Relaxed structures: Pm-3m LiTl(111) on Fm-3m Ir(111)

1 cell of LiTl(111) on 3 of Ir(111), with [1-10] along [1-21]; the film is strained by −3.2% and −3.2% in the plane and +1.6% along its normal. The learned potential PET-MAD placed the film on the substrate, for up to three pairs of terminations. DFT then relaxed up to 6 Å on each side of the interface, with the rest of the substrate held and the rest of the film rigid, and the same atoms of each slab alone.

The interface (18 Ir, 6 Li and 6 Tl atoms), relaxed in r2SCAN+rVV10:
30
Lattice="0 4.694 0 -4.0651 -2.347 0 0 0 38.4" pbc="T T F"
Ir -4.061 0.781 7.444
Ir -1.351 0.781 7.444
Ir -2.706 3.128 7.444
Ir -4.062 -0.784 9.609
Ir -2.707 1.563 9.609
Ir -1.352 3.91 9.609
Ir -2.71 0 11.81
Ir 0 0 11.81
Ir -1.355 2.347 11.81
Ir -2.718 -1.557 14.031
Ir -1.363 0.79 14.032
Ir -0.008 3.133 14.03
Ir -2.708 1.566 16.242
Ir -1.351 3.913 16.228
Ir -4.059 -0.785 16.257
Ir -2.688 0.01 18.433
Ir -4.061 2.327 18.429
Ir -1.372 2.359 18.426
Li -4.059 -0.785 20.419
Li -2.701 1.563 20.701
Tl -1.338 3.908 20.875
Tl -3.968 -0.789 23.063
Li -1.247 3.914 23.845
Tl -2.609 1.558 24.839
Li -3.932 -0.744 25.934
Tl -1.224 3.947 26.967
Li -2.579 1.602 27.882
Tl -3.938 -0.744 29.033
Li -1.232 3.948 29.794
Tl -2.591 1.603 31.026

The strained slab of Pm-3m LiTl(111) alone (6 Li and 6 Tl atoms), relaxed in r2SCAN+rVV10:
12
Lattice="0 4.694 0 -4.0651 -2.347 0 0 0 25.6" pbc="T T F"
Li -3.933 -0.752 7.199
Tl -1.224 3.939 8.151
Li -2.575 1.598 9.192
Tl -3.924 -0.738 10.144
Li -1.222 3.94 11.181
Tl -2.587 1.574 12.232
Li -3.946 -0.781 13.227
Tl -1.238 3.911 14.26
Li -2.593 1.566 15.175
Tl -3.952 -0.781 16.326
Li -1.246 3.912 17.087
Tl -2.604 1.567 18.319

The interface (18 Ir, 6 Li and 6 Tl atoms), relaxed in r2SCAN+rVV10:
30
Lattice="0 4.694 0 -4.0651 -2.347 0 0 0 38.4" pbc="T T F"
Ir -4.061 0.781 7.242
Ir -1.351 0.781 7.242
Ir -2.706 3.128 7.242
Ir -4.062 -0.784 9.406
Ir -2.707 1.563 9.406
Ir -1.352 3.91 9.406
Ir -2.71 0 11.608
Ir 0 0 11.608
Ir -1.355 2.347 11.608
Ir -2.722 -1.556 13.828
Ir -1.365 0.792 13.829
Ir -0.015 3.135 13.829
Ir -1.356 -0.779 16.049
Ir -2.711 1.562 16.035
Ir 0 1.565 16.037
Ir -2.705 0.011 18.224
Ir -4.057 2.333 18.225
Ir -1.372 2.351 18.222
Li -1.363 -0.774 20.456
Tl -0.005 1.577 20.566
Tl -2.712 1.588 22.242
Li -4.058 -0.74 23.355
Tl -1.351 -0.747 24.294
Li -2.711 1.589 25.326
Tl -0.007 1.576 26.303
Li -1.365 -0.769 27.28
Tl -2.719 1.578 28.333
Li -0.009 1.578 29.299
Tl -1.366 -0.769 30.255
Li -2.724 1.577 31.195

The strained slab of Pm-3m LiTl(111) alone (6 Li and 6 Tl atoms), relaxed in r2SCAN+rVV10:
12
Lattice="0 4.694 0 -4.0651 -2.347 0 0 0 25.6" pbc="T T F"
Tl -4.059 -0.728 7.265
Li -1.347 -0.731 8.531
Tl -2.685 1.648 9.253
Li -4.063 -0.742 10.421
Tl -1.365 -0.763 11.372
Li -2.714 1.594 12.399
Tl -0.007 1.587 13.416
Li -1.365 -0.758 14.393
Tl -2.719 1.589 15.446
Li -0.009 1.589 16.412
Tl -1.366 -0.758 17.367
Li -2.724 1.588 18.308
